Relaxed point defects in Sc4GaTe3 (P2/c)

Each is one defect in a periodic cell, named by the atoms that it adds and removes. Nearby atoms may have rearranged, and its site needn't be the most stable one. Unless it was free, the lattice is the bulk crystal's, which may come from another functional.

One Sc vacancy (Ga6Sc23Te18), relaxed in r2SCAN:
47
Lattice="-2.3427 -8.2505 6.6902 7.1541 -8.2505 0.002 2.4687 0 13.3824" pbc="T T T"
Ga 6.573 -7.265 1.68
Te 2.985 -5.126 1.671
Sc 0.539 -5.376 3.206
Sc 4.394 -7.316 3.334
Sc 0.443 -0.93 3.367
Te 5.396 -13.38 5.02
Ga 5.411 -9.256 5.039
Te 1.832 -7.242 5.031
Te 1.814 -3.131 5.007
Sc 6.528 -11.184 6.605
Sc 3.23 -9.237 6.714
Sc -0.739 -7.303 6.73
Sc 6.43 -7.282 6.684
Sc 3.096 -5.333 6.825
Sc 3.119 -13.62 6.862
Te 4.257 -11.415 8.408
Te 0.656 -9.287 8.371
Te 7.803 -9.258 8.362
Ga 4.229 -7.257 8.362
Te 0.644 -5.116 8.378
Te 4.223 -3.098 8.355
Sc 5.34 -5.357 9.876
Sc 5.237 -9.205 10.046
Sc 2.003 -7.278 10.01
Sc 1.962 -11.178 10.18
Sc 1.898 -2.918 10.163
Te 3.079 -13.384 11.688
Ga 3.048 -9.236 11.699
Te -0.549 -7.174 11.667
Te 6.625 -7.212 11.704
Te 3.064 -5.121 11.713
Te 6.678 -11.296 11.777
Sc 4.177 -11.163 13.207
Sc 4.179 -2.885 13.235
Sc 0.833 -9.154 13.316
Sc 8.017 -9.179 13.389
Sc 4.063 -7.319 13.391
Sc 0.732 -5.366 13.486
Ga 1.877 -7.255 15.045
Te 5.464 -13.358 15.064
Te 5.436 -9.282 15.065
Te 1.888 -3.142 15.06
Sc 6.855 -15.564 16.711
Sc 2.89 -9.182 16.751
Sc 6.754 -11.132 16.885
Te 4.29 -11.385 18.4
Ga 0.71 -9.248 18.394

One Ga vacancy (Ga5Sc24Te18, net moment 3.1 μB), relaxed in r2SCAN:
47
Lattice="-2.3427 -8.2505 6.6902 7.1541 -8.2505 0.002 2.4687 0 13.3824" pbc="T T T"
Te 3.023 -5.105 1.662
Sc 0.551 -5.36 3.204
Sc 4.373 -7.297 3.371
Sc 0.441 -0.927 3.44
Te 5.385 -13.35 5.028
Ga 5.396 -9.22 5.021
Te 1.821 -7.222 5.026
Te 1.818 -3.127 5.024
Sc 6.511 -11.123 6.567
Sc 3.202 -9.193 6.694
Sc -0.738 -7.302 6.68
Sc 6.407 -7.295 6.703
Sc 3.097 -5.367 6.842
Sc 3.273 -13.94 7.035
Te 4.229 -11.435 8.374
Te 7.806 -9.25 8.365
Te 0.617 -9.247 8.377
Ga 4.231 -7.261 8.369
Te 0.609 -5.115 8.387
Te 4.211 -3.108 8.354
Sc 5.127 -14.02 9.628
Sc 5.339 -5.333 9.879
Sc 2.046 -7.297 10.018
Sc 5.247 -9.194 10.061
Sc 1.94 -11.111 10.178
Sc 1.924 -2.863 10.189
Te 3.081 -13.349 11.701
Te 6.65 -11.345 11.739
Ga 3.058 -9.219 11.71
Te -0.517 -7.17 11.713
Te 6.62 -7.191 11.702
Te 3.055 -5.101 11.709
Sc 4.187 -2.857 13.222
Sc 4.189 -11.098 13.251
Sc 8.022 -9.173 13.304
Sc 0.871 -9.161 13.356
Sc 4.062 -7.286 13.405
Sc 0.775 -5.319 13.546
Te 5.498 -9.229 15.048
Te 5.46 -13.338 15.056
Ga 1.88 -7.236 15.056
Te 1.902 -3.068 15.071
Sc 6.851 -15.536 16.722
Sc 2.912 -9.177 16.735
Sc 6.733 -11.108 16.87
Te 4.288 -11.361 18.394
Ga 0.714 -9.208 18.403

One Te vacancy (Ga6Sc24Te17), relaxed in r2SCAN:
47
Lattice="-2.3427 -8.2505 6.6902 7.1541 -8.2505 0.002 2.4687 0 13.3824" pbc="T T T"
Ga 6.57 -7.241 1.673
Te 3.009 -5.104 1.676
Sc 0.556 -5.366 3.228
Sc 4.397 -7.317 3.327
Sc 0.413 -0.937 3.364
Te 5.397 -13.374 5.034
Ga 5.39 -9.255 5.041
Te 1.845 -7.26 5.048
Te 1.821 -3.125 5.018
Sc 6.485 -11.156 6.583
Sc 3.237 -9.251 6.737
Sc -0.741 -7.313 6.712
Sc 6.405 -7.324 6.706
Sc 3.093 -5.346 6.831
Sc 3.127 -13.566 6.863
Te 0.65 -9.291 8.366
Te 7.796 -9.282 8.361
Ga 4.221 -7.268 8.357
Te 0.63 -5.094 8.362
Te 4.231 -3.117 8.36
Sc 5.308 -13.542 9.844
Sc 5.347 -5.368 9.888
Sc 5.223 -9.219 10.007
Sc 2.041 -7.324 10.008
Sc 1.967 -11.157 10.144
Sc 1.94 -2.873 10.182
Te 3.055 -13.372 11.698
Te 6.616 -11.377 11.676
Ga 3.057 -9.248 11.683
Te -0.546 -7.19 11.673
Te 6.632 -7.223 11.715
Te 3.051 -5.126 11.703
Sc 4.171 -11.127 13.212
Sc 4.168 -2.886 13.236
Sc 0.868 -9.166 13.352
Sc 8.029 -9.184 13.367
Sc 4.064 -7.319 13.394
Sc 0.761 -5.371 13.526
Te 5.458 -13.362 15.053
Te 5.463 -9.281 15.055
Ga 1.888 -7.255 15.06
Te 1.879 -3.134 15.059
Sc 6.849 -15.564 16.72
Sc 2.897 -9.184 16.751
Sc 6.747 -11.138 16.893
Te 4.304 -11.391 18.434
Ga 0.713 -9.237 18.405
